Relaxed structures: R-3m Bi2Se3(0001) on R-3m Bi2GeTe4(0001)

1 cell of Bi2Se3(0001) on 1 of Bi2GeTe4(0001), with [11-20] along [1-210]; the film is strained by +4.5% and +4.5% in the plane and −4.9% along its normal. The learned potential PET-MAD placed the film on the substrate, for up to three pairs of terminations. DFT then relaxed up to 6 Å on each side of the interface, with the rest of the substrate held and the rest of the film rigid, and the same atoms of each slab alone.

The strained slab of R-3m Bi2Se3(0001) alone (6 Bi and 9 Se atoms), relaxed in r2SCAN+rVV10:
15
Lattice="4.3326 0 0 -2.1663 3.7521 0 0 0 38.4" pbc="T T F"
Se 0.019 2.503 6.635
Bi 2.186 1.252 8.084
Se 0.02 0.001 9.944
Bi 0.025 2.499 11.803
Se 2.192 1.248 13.265
Se -2.14 3.75 15.885
Bi 0.026 2.499 17.346
Se 2.192 1.249 19.201
Bi -2.141 3.75 21.057
Se 0.025 2.499 22.519
Se 2.192 1.249 25.139
Bi -2.14 3.75 26.6
Se 0.031 2.503 28.432
Bi 2.197 1.254 30.301
Se 0.034 0.004 31.734
